Relaxed surfaces of MoAsSe3Cu3 (Pma2)

Miller indices refer to the conventional cell with roughly a = 7.8 Å, b = 15.8 Å, c = 5.6 Å. A slab's termination, or an adsorbate's site, needn't be the most stable one. Unless it was free, the lattice is the bulk crystal's, which may come from another functional.

A (001) slab (8 As, 24 Cu, 8 Mo and 24 Se atoms), relaxed in r2SCAN with the first 32 atoms held:
64
Lattice="7.869 0 0 0 15.8512 0 0 0 24.391" pbc="T T F"
As 1.967 0.033 10.123
Se 1.967 3.955 10.111
As 5.902 3.992 10.075
Se 1.967 7.928 10.07
Se 5.902 7.923 10.07
As 1.967 11.859 10.075
Se 5.902 11.896 10.111
As 5.902 15.818 10.123
Cu 1.967 1.975 11.514
Cu 5.902 5.936 11.468
Cu 1.967 9.915 11.468
Cu 5.902 13.876 11.514
Se 3.938 1.97 12.923
Se 7.866 1.97 12.923
Se 3.936 5.932 12.877
Se 7.868 5.932 12.877
Se 0.001 9.919 12.877
Se 3.933 9.919 12.877
Se 0.003 13.882 12.923
Se 3.931 13.882 12.923
Cu 0 7.926 14.247
Cu 3.935 7.926 14.247
Cu 0 0 14.347
Cu 3.935 0 14.347
Mo 1.967 1.964 14.322
Cu 3.943 3.963 14.296
Cu 7.861 3.963 14.296
Mo 5.902 5.929 14.284
Mo 1.967 9.923 14.284
Cu 0.008 11.888 14.296
Cu 3.926 11.888 14.296
Mo 5.902 13.887 14.322
Se 0.045 1.977 7.345
Se 3.889 1.977 7.345
Se 3.979 5.937 7.295
Se 7.824 5.937 7.295
Se 0.045 9.914 7.295
Se 3.89 9.914 7.295
Se 3.98 13.874 7.345
Se 7.824 13.874 7.345
Cu 0 0 8.744
Cu 3.935 0 8.744
Mo 1.967 1.976 8.718
Cu 3.947 3.971 8.699
Cu 7.856 3.971 8.699
Mo 5.902 5.936 8.677
Cu 0 7.926 8.652
Cu 3.935 7.926 8.652
Mo 1.967 9.916 8.677
Cu 0.013 11.881 8.699
Cu 3.922 11.881 8.699
Mo 5.902 13.876 8.718
As 5.902 0.023 15.722
As 5.902 3.939 15.681
Se 1.967 3.991 15.728
Se 1.967 7.901 15.701
Se 5.902 7.95 15.701
As 1.967 11.913 15.681
Se 5.902 11.86 15.728
As 1.967 15.828 15.722
Cu 1.967 1.969 16.882
Cu 5.902 5.925 16.851
Cu 1.967 9.926 16.851
Cu 5.902 13.882 16.882

A (010) slab (4 As, 12 Cu, 4 Mo and 12 Se atoms), relaxed in r2SCAN:
32
Lattice="5.5875 0 0 0 7.869 0 0 0 30.4312" pbc="T T F"
Se 1.361 2.015 7.27
Cu 0.03 3.859 7.564
Se 4.167 0.047 9.261
Cu 2.747 2 9.264
Mo 5.573 1.954 9.286
Se 4.144 3.986 9.334
Cu 5.55 0.005 11.236
As 1.371 1.937 11.221
Cu 0.027 3.91 11.259
Se 1.403 5.906 11.258
Se 4.224 3.923 13.241
Cu 2.809 5.893 13.236
Mo 0.031 5.899 13.25
Se 4.215 7.864 13.256
Cu 0.057 3.927 15.212
As 1.421 5.894 15.18
Cu 0.057 7.862 15.219
As 1.421 1.96 15.251
Mo 0.031 1.964 17.181
Cu 2.809 1.959 17.195
Se 4.215 3.929 17.175
Se 4.224 7.858 17.19
Se 1.403 1.971 19.174
Cu 5.55 3.94 19.196
As 1.371 5.871 19.21
Cu 0.027 7.844 19.172
Se 4.144 0.052 21.097
Mo 5.573 5.888 21.145
Se 4.167 3.981 21.17
Cu 2.747 5.934 21.167
Cu 0.03 7.793 22.867
Se 1.361 5.949 23.161

A (001) slab (8 As, 24 Cu, 8 Mo and 24 Se atoms), relaxed in r2SCAN with the first 20 atoms held:
64
Lattice="7.869 0 0 0 15.8512 0 0 0 25.8006" pbc="T T F"
As 1.967 0.033 11.532
Se 1.967 3.955 11.521
As 5.902 3.992 11.485
Se 1.967 7.928 11.479
Se 5.902 7.923 11.479
As 1.967 11.859 11.485
Se 5.902 11.896 11.521
As 5.902 15.818 11.532
Cu 1.967 1.975 12.923
Cu 5.902 5.936 12.877
Cu 1.967 9.915 12.877
Cu 5.902 13.876 12.923
Se 3.938 1.97 14.333
Se 7.866 1.97 14.333
Se 3.936 5.932 14.287
Se 7.868 5.932 14.287
Se 0.001 9.919 14.287
Se 3.933 9.919 14.287
Se 0.003 13.882 14.333
Se 3.931 13.882 14.333
Cu 5.902 6.026 7.563
Cu 5.902 13.776 7.608
Se 0.041 5.946 8.693
Se 3.893 5.946 8.693
Se 0.027 9.916 8.697
Se 3.908 9.916 8.697
Se 0.043 13.867 8.74
Se 3.892 13.867 8.74
Se 0.012 1.974 8.758
Se 3.923 1.974 8.758
Mo 1.967 1.964 10.118
Cu 3.95 3.945 10.119
Cu 7.854 3.945 10.119
Mo 5.902 5.926 10.135
Cu 3.944 7.952 10.07
Cu 7.86 7.952 10.07
Mo 1.967 9.923 10.079
Cu 0 11.854 10.118
Cu 3.935 11.854 10.118
Cu 3.943 0.027 10.167
Cu 7.861 0.027 10.167
Mo 5.902 13.891 10.174
Mo 1.967 1.969 15.704
Cu 3.974 3.951 15.704
Cu 7.829 3.951 15.704
Mo 5.902 5.915 15.72
Cu 3.977 7.936 15.664
Cu 7.826 7.936 15.664
Mo 1.967 9.917 15.666
Cu 3.961 11.877 15.718
Cu 7.843 11.877 15.718
Cu 3.959 0.012 15.763
Cu 7.845 0.012 15.763
Mo 5.902 13.899 15.757
Se 1.967 3.998 17.098
As 5.902 4.047 17.11
Se 1.967 7.889 17.056
Se 5.902 7.866 17.101
As 1.967 11.899 17.053
Se 5.902 11.952 17.143
As 1.967 15.845 17.105
As 5.902 15.756 17.162
Cu 1.967 9.907 18.217
Cu 1.967 1.985 18.261

A (120) slab (8 As, 24 Cu, 8 Mo and 24 Se atoms), relaxed in r2SCAN with the first 20 atoms held:
64
Lattice="5.5875 0 0 0 22.3371 0 0 0 25.7483" pbc="T T F"
Se 4.173 1.334 11.468
Se 1.406 4.123 11.473
Se 4.218 6.921 11.472
As 1.418 9.726 11.455
Se 4.218 12.488 11.489
As 1.371 15.307 11.458
Se 4.173 18.069 11.486
Se 1.365 20.873 11.476
Cu 0.004 5.51 12.881
Cu 0.055 11.089 12.874
Cu 0.004 16.667 12.868
Cu 5.542 22.257 12.874
Se 1.365 1.304 14.272
Se 4.173 4.108 14.262
As 1.371 6.87 14.291
Se 4.218 9.689 14.26
As 1.418 12.451 14.294
Se 4.218 15.256 14.276
Se 1.406 18.054 14.275
Se 4.173 20.843 14.28
Cu 5.489 16.722 7.525
Cu 5.576 22.324 7.523
Se 4.276 4.221 8.631
Se 1.381 18.107 8.621
As 1.38 1.385 8.716
Se 4.224 9.745 8.723
Se 1.398 12.495 8.693
Se 4.153 15.25 8.678
Se 4.138 20.88 8.655
As 1.41 6.927 8.752
Cu 5.551 2.761 10.063
Cu 2.826 5.522 10.058
Mo 0.048 5.56 10.069
Cu 0.036 8.331 10.087
Mo 0.033 11.102 10.07
Cu 2.804 11.11 10.089
Cu 0.035 13.888 10.09
Cu 2.764 16.68 10.064
Mo 5.583 16.674 10.114
Cu 5.557 19.48 10.06
Cu 2.753 22.297 10.067
Mo 5.571 22.291 10.085
Cu 0.006 2.729 15.659
Cu 2.765 5.499 15.666
Mo 5.583 5.503 15.68
Cu 0.006 8.27 15.659
Mo 0.023 11.071 15.677
Cu 2.804 11.063 15.66
Cu 0.003 13.828 15.661
Mo 0.021 16.639 15.66
Cu 2.799 16.634 15.675
Cu 0.013 19.462 15.698
Cu 2.758 22.238 15.685
Mo 5.571 22.247 15.66
Se 4.149 1.352 17.047
Se 4.197 6.86 17.036
Se 1.378 9.683 17.034
As 1.43 15.191 17
Se 1.361 4.114 17.071
Se 4.216 12.424 17.058
Se 4.185 18.049 17.095
As 1.388 20.855 17.08
Cu 0.05 16.597 18.209
Cu 5.565 22.275 18.225

A (011) slab (8 As, 24 Cu, 8 Mo and 24 Se atoms), relaxed in r2SCAN with the first 28 atoms held:
64
Lattice="7.869 0 0 0 16.8072 0 0 0 26.4615" pbc="T T F"
Se 3.936 2.35 11.234
Se 7.868 2.35 11.234
Cu 1.967 6.575 11.229
Mo 1.967 14.934 11.277
Cu 3.943 0.022 11.918
Cu 7.861 0.022 11.918
As 5.902 12.589 11.922
As 1.967 12.652 11.945
Mo 5.902 1.879 12.56
Se 0.001 6.111 12.56
Se 3.933 6.111 12.56
Cu 5.902 10.296 12.589
Cu 0 3.775 13.188
Cu 3.935 3.775 13.188
Se 1.967 16.355 13.238
As 5.902 16.401 13.216
Mo 1.967 5.646 13.888
Se 0.003 9.832 13.92
Se 3.931 9.832 13.92
Cu 1.967 14.021 13.902
Se 1.967 3.308 14.519
Se 5.902 3.304 14.517
Cu 0.008 7.495 14.552
Cu 3.926 7.495 14.552
Cu 5.902 0.965 15.176
Mo 5.902 9.373 15.241
Se 3.938 13.547 15.23
Se 7.866 13.547 15.23
Se -0.001 7.872 7.382
Se 3.935 7.872 7.382
Se 5.902 4.355 8.209
Cu 4.073 5.753 8.371
Cu 7.73 5.753 8.371
Mo 1.967 7.456 8.646
Se 3.985 11.647 8.664
Se 7.819 11.647 8.664
Se 1.967 5.105 9.307
Cu 0.012 9.334 9.303
Cu 3.922 9.334 9.303
Mo 5.902 11.2 9.968
Se 0.043 15.393 9.975
Se 3.891 15.393 9.975
Cu 5.902 3.116 10.141
As 1.967 8.871 10.602
Se 5.902 8.867 10.639
Cu 0.001 13.069 10.629
Cu 3.934 13.069 10.629
Se 5.902 6.992 15.88
As 1.967 7.063 15.869
Cu 0.005 11.217 15.924
Cu 3.93 11.217 15.924
Cu 1.967 4.796 16.307
Mo 1.967 13.11 16.533
Se 3.956 0.53 16.576
Se 7.848 0.53 16.576
As 1.967 10.771 17.221
As 5.902 10.785 17.217
Cu 3.963 14.985 17.17
Cu 7.841 14.985 17.17
Cu 5.902 8.516 17.644
Mo 5.902 -0.001 17.794
Se 1.967 14.569 18.509
As 5.902 14.603 18.518
Cu 1.967 12.29 18.953

A (120) slab (16 As, 48 Cu, 16 Mo and 48 Se atoms), relaxed in r2SCAN:
128
Lattice="11.1749 0 0 0 22.3371 0 0 0 25.761" pbc="T T F"
Cu 11.089 22.297 7.539
Cu 11.147 5.533 7.564
Cu 5.623 11.089 7.598
Cu 11.147 16.683 7.587
Se 4.229 4.16 8.633
Se 1.408 1.323 8.657
Se 6.916 1.299 8.653
Se 9.711 4.099 8.702
As 6.928 6.844 8.697
As 1.397 6.908 8.744
Se 4.182 9.667 8.74
Se 9.862 9.746 8.671
Se 4.221 15.247 8.718
Se 9.778 15.225 8.728
Se 6.958 18.034 8.677
Se 1.449 18.057 8.706
Se 4.2 20.841 8.677
Se 9.719 20.828 8.681
As 1.392 12.441 8.766
As 7.035 12.478 8.781
Cu 5.537 2.704 10.048
Mo 5.579 22.228 10.034
Cu 11.152 2.695 10.062
Cu 2.782 5.452 10.058
Mo 5.587 5.504 10.055
Cu 8.338 5.538 10.118
Mo 11.163 5.501 10.117
Cu 5.628 8.259 10.113
Cu 11.153 8.293 10.092
Cu 8.42 11.04 10.102
Mo 0.042 11.091 10.106
Cu 5.613 13.869 10.116
Cu 2.82 16.591 10.124
Mo 5.616 16.637 10.059
Cu 8.384 16.701 10.078
Cu 0 19.45 10.07
Cu 5.597 19.453 10.074
Mo 0.001 22.225 10.104
Cu 2.781 22.181 10.064
Cu 8.334 22.289 10.06
Cu 2.8 11.104 10.153
Mo 5.621 11.073 10.151
Cu 0.069 13.854 10.158
Mo 0.041 16.626 10.163
Se 4.161 1.276 11.445
As 7.028 15.277 11.441
As 1.373 20.842 11.449
As 6.972 20.866 11.422
Se 9.771 1.291 11.467
Se 1.374 4.073 11.48
Se 6.951 4.073 11.476
Se 4.16 6.878 11.474
Se 9.77 6.886 11.501
Se 1.403 9.657 11.523
Se 7.014 9.653 11.512
Se 4.226 12.466 11.533
Se 9.797 12.461 11.523
As 1.415 15.268 11.525
Se 4.216 18.029 11.476
Se 9.81 18.051 11.502
Cu 5.631 16.614 12.838
Cu 0.017 22.227 12.849
Cu 5.591 22.217 12.82
Cu 5.553 5.476 12.87
Cu 11.141 5.453 12.891
Cu 0.004 11.048 12.941
Cu 5.604 11.038 12.912
Cu 0.044 16.652 12.923
Se 1.427 1.276 14.249
Se 6.991 1.272 14.238
As 7.002 17.998 14.236
Se 4.21 20.805 14.238
Se 9.814 20.8 14.228
Se 4.182 4.043 14.26
Se 9.747 4.051 14.287
Se 1.364 6.856 14.285
Se 6.961 6.855 14.281
Se 4.184 9.637 14.294
Se 9.749 9.652 14.316
As 1.385 12.4 14.339
As 6.961 12.424 14.312
Se 4.223 15.214 14.259
Se 9.803 15.236 14.285
As 1.44 17.988 14.32
Cu 0.041 2.669 15.648
Cu 2.75 5.39 15.643
Mo 5.576 5.427 15.644
Mo 5.629 16.639 15.598
Cu 8.407 16.675 15.637
Cu 0.026 19.397 15.645
Cu 5.656 19.412 15.603
Mo 0.033 22.192 15.61
Cu 8.387 22.162 15.608
Cu 5.566 2.636 15.669
Mo -0.001 5.424 15.706
Cu 8.369 5.477 15.703
Cu 5.565 8.233 15.699
Cu 11.124 8.224 15.713
Cu 2.746 10.976 15.701
Mo 5.588 11.04 15.657
Mo 11.167 11.038 15.727
Cu 8.368 11.084 15.697
Cu 0.009 13.813 15.687
Cu 5.588 13.816 15.691
Mo 0.029 16.628 15.702
Cu 2.797 16.565 15.683
Cu 2.833 22.225 15.659
Mo 5.63 22.175 15.655
Se 9.769 1.261 17.021
As 6.984 4.02 17.017
Se 4.191 18.04 17.033
Se 9.808 18.019 17.043
As 1.448 20.787 16.98
As 6.98 20.824 16.995
Se 4.274 1.183 17.09
As 1.341 4.085 17.064
Se 4.124 6.83 17.059
Se 9.816 6.768 17.128
Se 1.328 9.629 17.108
Se 6.995 9.605 17.104
Se 4.131 12.438 17.08
Se 9.788 12.424 17.084
Se 1.37 15.231 17.084
Se 7.037 15.209 17.055
Cu 5.56 5.396 18.197
Cu 5.502 10.969 18.222
Cu 5.559 16.583 18.174
Cu 0.036 22.176 18.163
